Relaxed structures: P4/nmm LaOBr(001) on Cmcm SnSe(010)

1 cell of LaOBr(001) on 1 of SnSe(010), with [010] along [001]; the film is strained by +2.7% and +2.1% in the plane and −3.0% along its normal. The learned potential PET-MAD placed the film on the substrate, for up to three pairs of terminations. DFT then relaxed up to 6 Å on each side of the interface, with the rest of the substrate held and the rest of the film rigid, and the same atoms of each slab alone.

The interface (6 Br, 6 La, 6 O, 8 Se and 8 Sn atoms), relaxed in r2SCAN+rVV10:
34
Lattice="4.2284 0 0 0 4.2553 0 0 0 57.6" pbc="T T F"
Sn 0.921 4.089 7.104
Se 3.192 2.057 7.35
Se 1.073 4.179 9.805
Sn 3.019 1.94 10.053
Sn 1.057 2.128 13.041
Se 3.171 0 13.287
Se 1.057 2.128 15.747
Sn 3.171 0 15.993
Sn 1.057 0 18.91
Se 3.171 2.128 19.156
Se 1.057 0 21.616
Sn 3.171 2.128 21.862
Sn 1.053 2.378 24.769
Se 3.171 0.043 25.025
Se 1.047 2.152 27.464
Sn 3.164 0.23 27.711
Br 3.384 1.975 30.878
La 1.277 4.074 32.402
O 1.275 1.945 33.541
O 3.39 4.075 33.542
La 3.39 1.944 34.691
Br 1.276 4.069 36.142
Br 3.39 1.942 38.089
La 1.276 4.069 39.556
O 1.275 1.94 40.706
O 3.39 4.07 40.705
La 3.39 1.942 41.855
Br 1.276 4.069 43.32
Br 3.39 1.942 45.268
La 1.274 4.07 46.727
O 1.278 1.943 47.879
O 3.394 4.071 47.878
La 3.389 1.942 49.025
Br 1.272 4.072 50.581

The strained slab of P4/nmm LaOBr(001) alone (6 Br, 6 La and 6 O atoms), relaxed in r2SCAN+rVV10:
18
Lattice="4.2284 0 0 0 4.2553 0 0 0 33.6" pbc="T T F"
Br 3.371 1.876 6.924
La 1.26 4.003 8.479
O 1.263 1.876 9.627
O 3.377 4.003 9.626
La 3.376 1.876 10.778
Br 1.26 4.003 12.236
Br 3.374 1.876 14.184
La 1.26 4.003 15.651
O 1.26 1.874 16.8
O 3.374 4.003 16.799
La 3.374 1.875 17.949
Br 1.26 4.003 19.415
Br 3.374 1.876 21.363
La 1.258 4.003 22.821
O 1.263 1.877 23.974
O 3.378 4.005 23.973
La 3.373 1.876 25.12
Br 1.256 4.006 26.676
